Relaxed structures: amorphous Zn56Ge30Al14 oxide

A learned potential made each cell by melting and quenching, and DFT then relaxed it at 0 K.

A cell of the glass, with its volume free (Al6Ge13O59Zn24), relaxed in r2SCAN+rVV10:
102
Lattice="10.8612 0 0 0 10.8612 0 0 0 10.8612" pbc="T T T"
O 10.404 0.913 0.084
O 10.627 5.643 0.072
O 5.073 6.768 0.289
Zn 8.421 1.435 0.383
Zn 3.286 10.737 0.495
O 6.917 4.382 0.558
O 2.518 5.904 0.576
O 9.76 8.099 0.953
O 1.677 9.63 1.019
Ge 0.187 2.296 1.139
Zn 3.26 2.615 1.1
O 6.414 1.564 1.221
Zn 2.133 7.775 1.273
Ge 10.389 6.553 1.513
Zn 5.128 8.292 1.533
O 9.426 2.857 1.58
O 1.59 3.712 1.56
O 8.248 10.724 1.582
Ge 6.236 3.269 1.705
O 4.584 3.701 2.106
O 3.377 0.942 2.183
Zn 9.3 9.362 2.416
O 0.927 6.778 2.532
Ge 6.82 0.353 2.584
O 0.605 1.408 2.623
Zn 2.191 5.217 2.611
O 3.388 8.26 2.625
O 5.842 9.772 2.626
O 9.331 5.765 2.708
Zn 1.581 10.522 2.868
O 7.178 3.25 3.166
Zn 9.031 3.864 3.166
O 5.604 7.05 3.415
O 8.269 8.194 3.609
Zn 9.836 1.047 3.651
O 10.669 10.001 3.68
Ge 3.877 1.031 3.85
O 5.619 1.272 3.948
Ge 3.96 7.317 3.978
O 7.899 0.606 4.067
Zn 4.729 4.145 4.082
O 3.349 5.586 4.091
Zn 6.441 8.645 4.102
Ge 8.936 6.712 4.188
O 3.309 2.654 4.484
O 2.878 10.622 4.498
Al 7.211 2.292 4.793
O 9.213 2.693 4.762
O 8.072 5.326 4.802
O 10.192 7.152 5.325
Zn 0.156 9.171 5.314
O 6.107 3.711 5.385
O 3.565 7.913 5.574
O 6.234 9.175 5.905
Ge 6.911 5.183 6.141
Zn 7.591 10.481 6.062
Ge 2.928 2.73 6.23
Zn 3.465 6.008 6.316
O 5.472 6.236 6.28
Zn 2.987 9.878 6.346
Zn 10.141 2.59 6.412
O 7.417 1.565 6.465
O 1.263 3.302 6.495
O 9.275 9.373 6.59
O 7.769 6.958 6.807
O 1.219 9.219 6.836
O 3.216 1.203 6.903
O 3.782 4.092 6.925
O 1.604 6.08 6.865
Al 9.382 7.606 6.851
Al 6.181 7.766 6.927
O 10.274 1.076 7.602
O 7.291 4.378 7.663
Ge 1.1 4.659 7.716
Zn 5.366 3.749 8.029
O 10.289 4.098 7.955
Zn 1.288 7.707 7.957
Al 9.546 10.4 8.027
O 3.816 10.009 8.155
Ge 7.276 1.501 8.266
O 10.166 6.936 8.263
O 7.791 10.679 8.349
O 5.629 1.942 8.635
O 5.739 7.939 8.583
Zn 3.866 1.037 8.734
Zn 8.84 5.169 8.654
Zn 10.31 2.132 9.195
O 2.08 4.849 9.219
O 3.021 7.488 9.154
Ge 4.338 8.744 9.199
O 10.121 9.407 9.328
O 4.971 5.036 9.436
O 8.303 2.315 9.459
O 7.847 6.344 9.878
Zn 9.264 7.748 9.875
Al 3.556 6.002 10.004
O 3.125 1.526 10.405
O 0.528 3.097 10.393
Ge 6.305 5.734 10.449
Al 1.243 4.659 10.825
O 4.518 9.388 10.817
Zn 0.166 9.994 10.846

A cell of the glass, with its volume free (Al6Ge13O59Zn24), relaxed in r2SCAN+rVV10:
102
Lattice="10.744 0 0 0 10.744 0 0 0 10.744" pbc="T T T"
Zn 3.283 6.838 0.106
O 3.652 4.243 0.159
O 9.771 0.104 0.282
Al 5.642 1.128 0.475
O 0.182 2.853 0.493
O 4.834 10.292 0.557
Zn 7.825 5.477 0.909
Zn 0.744 0.826 0.995
O 7.754 9.349 1.099
O 7.223 1.161 1.154
Zn 0.85 8.314 1.24
Zn 5.95 8.704 1.339
O 8.289 3.68 1.54
O 2.027 9.935 1.523
O 4.619 7.379 1.551
Al 8.559 0.128 1.651
Ge 4.2 3.667 1.688
O 4.921 2.107 1.775
Ge 9.873 3.111 1.888
O 2.087 6.934 1.87
Zn 8.335 7.944 2.407
O 10.149 8.46 2.397
O 9.62 1.468 2.474
Zn 6.933 2.58 2.49
O 5.553 4.589 2.452
O 8.219 6.077 2.72
O 1.604 1.452 2.828
O 2.873 3.984 2.752
Ge 3.457 7.386 2.866
O 0.16 3.912 3.098
Al 2.07 10.466 3.29
O 6.556 8.27 3.434
O 8.37 10.372 3.486
Ge 1.67 3.025 3.581
O 3.291 8.969 3.693
Ge 5.101 5.063 4.102
O 3.866 6.282 4.187
Zn 9.872 0.597 4.265
Zn 10.47 8.253 4.253
O 0.642 10.037 4.329
O 5.629 10.704 4.296
O 7.154 2.286 4.358
Al 8.145 6.021 4.444
Ge 7.053 9.639 4.375
O 2.993 0.43 4.694
O 4.667 3.518 4.925
Zn 0.253 5.021 4.924
O 6.483 5.599 5.037
Ge 4.209 9.968 5.02
O 0.904 6.863 5.11
O 1.705 3.665 5.216
O 8.831 7.505 5.159
O 9.15 4.851 5.306
Ge 5.944 2.397 5.616
O 10.029 1.812 5.651
Zn 8.624 3.053 5.712
Zn 1.474 10.672 6.044
O 7.511 9.716 6.069
Zn 3.174 2.984 6.485
O 4.396 9.175 6.497
O 4.88 1.435 6.624
O 6.987 3.192 6.81
Ge 1.23 7.365 6.75
Zn 6.098 4.953 6.901
O 1.979 1.502 6.955
Zn 8.834 7.084 7.025
O 0.914 9.062 7.051
Zn 0.1 2.19 7.315
O 2.731 6.841 7.393
O 4.421 4.212 7.566
Ge 7.13 9.361 7.736
O 10.657 6.541 7.759
O 7.46 5.964 7.905
Zn 3.941 8.272 8.193
Al 5.127 0.863 8.296
O 6.019 8.116 8.329
O 8.728 8.785 8.348
Zn 2.939 5.177 8.378
O 6.647 0.053 8.523
O 9.431 2.872 8.481
Zn 10.694 9.562 8.711
O 3.574 0.131 8.75
O 0.442 0.644 8.75
Al 2.145 1.348 8.769
O 2.126 3.189 8.758
Zn 8.317 4.285 8.955
Ge 6.328 6.504 9.312
Zn 4.996 3.797 9.444
O 4.541 6.38 9.353
Ge 0.036 6.404 9.576
O 5.324 1.932 9.694
Zn 9.692 1.562 9.79
O 1.637 5.769 9.929
O 2.886 8.631 9.934
O 6.65 4.734 9.962
O 9.455 5.49 10.175
O 10.642 8.101 10.159
Zn 8.623 8.554 10.351
Zn 1.684 3.811 10.522
O 2.332 1.079 10.599
Ge 3.176 10.229 10.632
O 7.171 7.182 10.707

A cell of the glass, with its volume free (Al6Ge13O59Zn24), relaxed in r2SCAN+rVV10:
102
Lattice="10.8385 0 0 0 10.8385 0 0 0 10.8385" pbc="T T T"
O 1.266 4.275 0.051
O 4.856 4.304 0.229
Zn 5.746 6.043 0.237
Zn 9.875 1.581 0.315
Zn 3.016 4.935 0.292
Ge 7.103 0.503 0.374
O 6.871 2.254 0.738
Zn 8.273 4.24 0.692
Ge 5.155 2.699 0.783
O 0.537 0.415 0.909
O 10.054 5.35 0.854
Zn 0.143 9.365 0.982
O 8.666 0.232 1.077
O 9.335 8.307 1.177
O 3.135 0.289 1.324
O 6.309 10.062 1.278
Ge 0.354 4.076 1.685
O 3.647 8.167 1.738
O 9.926 2.848 1.92
Zn 4.541 9.972 1.875
Ge 1.71 1.006 2.056
O 1.778 2.794 2.188
O 3.205 5.428 2.246
Zn 10.301 6.798 2.219
Zn 8.082 9.436 2.158
O 4.676 2.49 2.45
O 5.805 6.631 2.423
O 7.529 4.324 2.584
O 0.654 8.424 2.666
Ge 4.036 6.836 2.856
Zn 3.223 3.715 3.149
O 0.478 5.159 3.082
Ge 7.063 5.763 3.394
O 8.565 6.815 3.54
Zn 9.086 2.868 3.629
O 1.509 0.307 3.651
O 4.651 9.993 3.761
O 7.561 9.721 4.034
Zn 5.736 2.525 4.05
Ge 0.627 8.991 4.305
O 3.854 6.978 4.571
O 10.74 2.511 4.659
O 7.564 2.714 4.712
Zn 3.124 10.448 4.712
O 4.09 3.458 4.844
Ge 6.037 10.173 4.806
Zn 0.472 4.31 4.853
O 10.411 10.284 4.91
O 6.557 5.775 5.084
O 10.828 7.483 5.113
Ge 9.215 6.81 5.207
Al 0.557 1.018 5.287
O 5.92 0.999 5.309
O 2.083 8.91 5.27
O 9.597 5.164 5.633
Zn 8.728 9.787 5.67
O 2.363 0.961 5.837
O 1.964 5.059 5.801
Zn 5.358 7.226 5.794
Zn 2.121 7.03 5.869
O 5.631 9.134 6.143
Ge 7.396 1.882 6.304
Ge 3.369 4.125 6.293
O 8.321 7.886 6.276
O 7.965 0.262 6.838
Zn 6.364 4.666 6.865
O 0.099 1.049 7.007
O 4.491 5.281 7.015
O 8.663 2.909 7.101
O 6.114 2.784 7.216
Al 9.219 4.558 7.255
Ge 2.924 1.242 7.463
O 3.038 2.992 7.612
O 7.868 5.608 7.706
O 4.428 0.408 7.767
Al 7.495 7.338 7.834
O 2.222 7.139 7.921
O 5.715 7.436 7.911
O 0.215 9.11 8.122
Zn 5.095 9.399 8.143
O 10.666 4.307 8.185
Al 0.375 10.816 8.342
Zn 10.026 2.334 8.367
Zn 4.035 6.525 8.43
Zn 5.612 1.71 8.699
Zn 8.393 10.336 8.674
O 1.971 0.595 8.83
Ge 0.893 7.741 8.935
O 8.116 8.467 8.983
O 9.9 0.548 9.354
O 10.498 6.595 9.433
O 6.829 0.359 9.487
Al 10.598 4.789 9.92
O 4.109 9.313 9.872
Zn 3.307 0.215 10.212
O 9.485 3.306 10.184
O 4.494 1.762 10.296
O 3.913 6.559 10.36
Zn 8.762 7.335 10.447
O 1.523 8.314 10.54
O 7.526 5.895 10.72
Al 3.27 8.134 10.834

A cell of the glass, with its volume free (Al6Ge13O59Zn24), relaxed in r2SCAN+rVV10:
102
Lattice="10.8265 0 0 0 10.8265 0 0 0 10.8265" pbc="T T T"
Al 8.078 5.821 0.057
O 5.742 2.043 0.238
O 2.173 9.523 0.391
O 0.693 3.789 0.45
O 4.253 7.411 0.554
Ge 5.838 8.163 0.633
O 8.056 0.658 0.667
O 6.574 6.342 0.733
Zn 4.848 5.552 1.041
O 0.211 0.781 1.064
O 9.497 5.96 1.11
O 4.97 9.845 1.219
Zn 1.76 2.11 1.281
O 7.298 8.807 1.369
Zn 6.214 0.611 1.495
O 2.433 5.758 1.799
Ge 3.287 9.907 1.775
Zn 1.616 7.482 1.945
Zn 9.346 0.653 2.144
O 2.916 0.672 2.285
O 2.956 3.178 2.515
Ge 9.602 6.222 2.809
O 2.861 8.623 2.891
O 4.9 5.152 2.959
O 10.757 7.571 3.043
Ge 3.159 4.811 3.074
Zn 4.135 1.865 3.209
Zn 7.52 8.564 3.243
O 8.968 9.86 3.3
O 5.907 1.173 3.366
O 8.068 6.668 3.505
O 9.746 1.906 3.624
O 10.286 4.767 3.567
Zn 6.587 5.407 3.846
O 7.575 3.715 3.93
O 0.792 10.117 4.045
Ge 10.281 9.03 4.091
Ge 9.264 3.46 4.23
O 5.997 8.799 4.381
O 2.393 5.179 4.567
Zn 2.53 9.207 4.787
Zn 5.54 10.654 4.785
Zn 0.146 0.927 4.911
Zn 6.563 2.345 4.937
O 1.569 2.214 5.082
O 3.648 10.738 5.149
Zn 1.021 4.041 5.203
O 4.372 2.435 5.418
O 6.087 6.164 5.601
Ge 5.394 7.762 5.648
O 9.826 8.257 5.583
O 3.682 7.715 5.673
Al 2.959 1.404 5.769
O 6.994 0.646 5.909
O 9.88 3.657 5.929
Zn 2.735 6.151 6.268
O 10.008 0.603 6.53
O 6.486 3.684 6.537
O 0.764 6.074 6.47
O 1.509 8.984 6.514
Al 0.315 7.757 6.651
Al 4.795 3.325 6.84
O 3.809 4.778 7.038
Al 6.74 5.338 7.067
O 6.09 8.409 7.183
Zn 9.581 2.245 7.349
Zn 10.003 5.281 7.26
O 8.293 6.083 7.251
O 2.624 1.177 7.452
Ge 7.305 0.416 7.615
Zn 2.339 10.149 7.76
Zn 10.216 10.106 7.839
Zn 8.053 7.851 8.018
O 5.659 0.16 8.281
O 10.476 8.091 8.265
O 8.261 9.858 8.31
O 7.971 1.822 8.424
Ge 5.289 9.299 8.52
O 4.635 3.074 8.575
O 5.861 5.684 8.578
O 3.606 9.022 8.711
O 10.736 2.905 8.764
Ge 4.255 4.992 8.825
Zn 1.583 1.864 8.902
O 2.831 6.015 9.135
O 0.787 10.753 9.115
O 10.532 5.554 9.221
O 6.313 8.741 9.826
O 8.582 7.205 9.88
Ge 10.382 7.35 9.917
Zn 2.869 7.784 10.026
Ge 10.282 4.005 10.077
Al 4.323 2.575 10.245
Zn 7.508 2.221 10.296
O 2.748 1.873 10.417
O 8.493 4.066 10.394
O 4.089 4.35 10.599
Zn 8.215 9.692 10.634
Zn 2.003 5.176 10.785
O 1.075 7.145 10.819
O 10.131 9.097 10.775
Ge 0.62 10.307 10.813

A cell of the glass, with its volume free (Al6Ge12O57Zn24), relaxed in r2SCAN+rVV10:
99
Lattice="10.5628 0 0 0 10.5628 0 0 0 10.5628" pbc="T T T"
O 7.583 1.245 0.003
Zn 1.436 3.583 0.116
O 4.391 8.994 0.059
O 7.87 9.037 0.463
Zn 3.899 0.232 0.569
O 1.872 0.274 0.58
Zn 6.628 2.931 0.617
O 2.126 7.532 0.824
Al 3.841 5.034 1.149
O 4.876 6.489 1.09
O 8.318 5.668 1.213
Ge 3.815 7.899 1.276
Ge 7.697 10.557 1.303
O 5.159 3.867 1.473
Zn 8.282 7.597 1.62
O 6.092 0.059 1.94
O 2.014 3.073 1.979
O 0.458 5.459 2.004
Zn 6.415 5.534 2.14
Al 0.977 7.105 2.101
O 7.878 2.889 2.195
Zn 9.52 4.021 2.158
O 10.068 8.12 2.179
Zn 1.766 1.227 2.333
O 9.082 0.211 2.418
O 3.839 0.974 2.362
O 3.053 5.299 2.687
Zn 4.087 2.864 2.81
O 3.969 8.593 2.91
O 7.093 7.193 3.081
Al 1.444 4.434 3.16
Ge 10.162 9.585 3.157
O 1.213 10.275 3.348
Ge 5.138 0.251 3.503
O 1.633 7.701 3.57
O 10.56 3.487 3.678
Ge 7.164 3.014 3.802
O 6.805 4.724 3.92
O 5.755 1.937 3.965
Zn 5.615 7.984 4.023
Al 2.497 9.161 4.142
Zn 7.974 6.312 4.546
O 6.194 9.742 4.477
O 3.628 3.492 4.566
Zn 3.526 5.634 4.557
O 3.672 10.45 4.645
O 1.619 5.306 4.843
O 9.757 8.988 4.764
O 8.22 2.605 5.14
Zn 0.602 7.029 5.098
O 4.96 6.601 5.331
Zn 9.83 3.799 5.409
O 9.561 5.945 5.529
O 1.973 8.472 5.822
Ge 4.295 3.287 6.136
O 7.251 7.602 6.181
O 0.743 0.452 6.268
Ge 9.977 9.931 6.307
Zn 4.261 0.133 6.439
O 8.466 0.245 6.411
Zn 6.944 9.521 6.371
Al 7.41 1.719 6.46
O 5.997 3.273 6.458
Zn 1.591 4.541 6.605
Ge 5.983 6.519 6.797
O 6.029 0.689 6.888
O 3.474 4.664 6.937
O 3.546 1.921 7.058
O 0.143 3.526 7.12
Zn 8.938 6.715 7.233
O 7.226 5.338 7.317
O 9.82 8.555 7.437
O 4.26 8.986 7.358
Ge 2.566 8.535 7.471
Zn 0.879 1.799 7.608
O 7.741 2.396 8.077
Al 6.645 3.849 8.139
O 2.152 6.974 8.212
O 5.177 6.688 8.349
O 7.023 9.312 8.495
O 2.08 9.874 8.524
Zn 3.644 5.543 8.715
Ge 3.82 2.341 8.826
Zn 6.517 0.609 8.862
O 4.995 3.659 8.92
Zn 5.346 8.529 9.024
O 10.351 0.826 9.085
O 2.123 2.468 9.187
O 9.595 6.287 9.171
Zn 8.791 8.98 9.181
Zn 9.075 2.169 9.501
O 4.736 1.088 9.628
Zn 0.869 7.2 9.613
O 7.362 4.237 9.788
Ge 0.936 10.259 9.809
O 10.529 8.828 10.112
Ge 8.853 5.074 10.194
O 2.804 4.945 10.326
O 9.953 3.672 10.542

A cell of the glass, with its volume free (Al6Ge13O59Zn24), relaxed in r2SCAN+rVV10:
102
Lattice="10.7793 0 0 0 10.7793 0 0 0 10.7793" pbc="T T T"
O 9.75 3.456 0.083
Zn 10.66 10.69 0.191
O 1.47 9.369 0.294
O 2.928 3.504 0.435
Zn 2.486 5.327 0.361
Zn 5.832 5.354 0.425
O 5.01 10.494 0.723
O 1.263 1.244 0.84
O 8.595 7.205 0.886
Zn 10.435 6.619 1.125
O 5.66 7.095 1.447
O 8.184 1.31 1.478
Ge 6.883 2.627 1.649
Ge 9.8 3.551 1.818
O 9.953 9.985 1.782
O 3.286 8.384 1.867
O 5.725 4.126 2.013
Ge 1.591 8.859 2.008
O 10.749 4.968 2.204
O 3.165 5.647 2.211
Zn 7.333 7.721 2.34
Zn 3.83 3.742 2.361
Ge 5.53 10.671 2.411
Ge 8.651 0.016 2.55
O 8.139 3.674 2.476
Ge 4.224 7.021 2.475
O 7.141 9.782 2.496
O 5.79 1.628 2.634
O 0.578 7.604 2.591
Ge 1.326 1.308 2.657
O 10.48 2.185 2.849
O 1.729 10.346 2.946
O 2.611 2.431 3.04
Zn 6.693 4.629 3.695
Zn 0.808 5.94 3.701
O 7.387 6.34 3.65
O 4.568 10.202 3.726
O 4.647 7.091 4.185
O 9.217 0.434 4.299
O 8.508 8.572 4.462
O 1.228 1.278 4.612
O 3.727 3.982 4.608
Al 2.255 2.944 4.785
Al 10.361 2.008 4.892
O 9.896 6.098 4.944
O 0.619 3.647 4.957
Al 8.353 6.891 4.957
Zn 4.771 8.844 5.035
Zn 1.978 10.343 5.042
O 9.045 3.254 5.324
O 1.851 6.132 5.277
O 6.424 3.689 5.4
Zn 3.723 5.803 5.358
Ge 9.407 9.727 5.383
O 0.317 9.337 5.522
Al 10.191 4.638 5.778
O 3 8.963 5.853
Zn 4.692 3.191 6.105
Zn 1.338 7.729 6.051
O 7.327 1.094 6.28
Ge 7.655 2.807 6.298
O 7.623 6.685 6.539
O 2.537 2.719 6.558
O 5.864 9.398 6.573
O 4.56 1.177 6.684
O 10.276 1.461 6.652
O 8.831 9.579 7.037
Ge 6.004 0.275 7.111
O 4.837 5.529 7.122
Zn 7.31 8.368 7.366
O 2.035 0.283 7.521
Zn 1.269 3.797 7.516
O 10.41 4.759 7.491
Zn 6.776 5.358 7.575
Zn 2.937 9.27 7.705
Al 3.24 1.653 7.816
O 7.575 3.55 7.881
Ge 0.45 0.961 7.987
O 1.197 8.033 8.044
Zn 10.227 8.914 8.231
O 4.368 3.173 8.367
O 2.253 5.216 8.353
Ge 3.95 4.927 8.541
Zn 0.363 6.139 8.659
O 6.074 0.32 8.86
O 1.109 2.348 8.947
O 9.527 7.268 9.021
O 10.405 10.684 9.108
O 7.005 8.294 9.332
O 3.736 8.932 9.39
O 3.376 1.216 9.652
Zn 8.251 3.646 9.718
O 7.278 5.516 9.726
Zn 5.295 1.914 9.754
Zn 2.173 7.847 9.854
Zn 5.622 9.433 9.923
Ge 8.095 7.084 9.988
O 4.303 5.693 10.065
Al 2.104 2.247 10.438
O 1.064 6.441 10.549
O 6.641 2.872 10.679
Zn 3.204 10.323 10.743
